Relaxed structures: Fm-3m NbN(100) on Fm-3m HfN(100)

1 cell of NbN(100) on 1 of HfN(100), with [01-1] along [011]; the film is strained by +2.5% and +2.5% in the plane and −0.7% along its normal. The learned potential PET-MAD placed the film on the substrate, for up to three pairs of terminations. DFT then relaxed up to 6 Å on each side of the interface, with the rest of the substrate held and the rest of the film rigid, and the same atoms of each slab alone.

The strained slab of Fm-3m NbN(100) alone (6 N and 6 Nb atoms), relaxed in r2SCAN+rVV10:
12
Lattice="3.192 0 0 0 3.192 0 0 0 25.6" pbc="T T F"
N 0.002 3.182 7.214
Nb 1.598 1.604 7.517
Nb 0.002 2.947 9.476
N 1.598 1.353 9.6
N 0.001 3.162 11.667
Nb 1.597 1.612 11.809
N 1.595 1.174 13.879
Nb 3.191 2.77 13.879
N 0.008 2.781 16.026
Nb 1.603 1.182 16.177
Nb 0.005 2.776 18.096
N 1.605 1.183 18.357
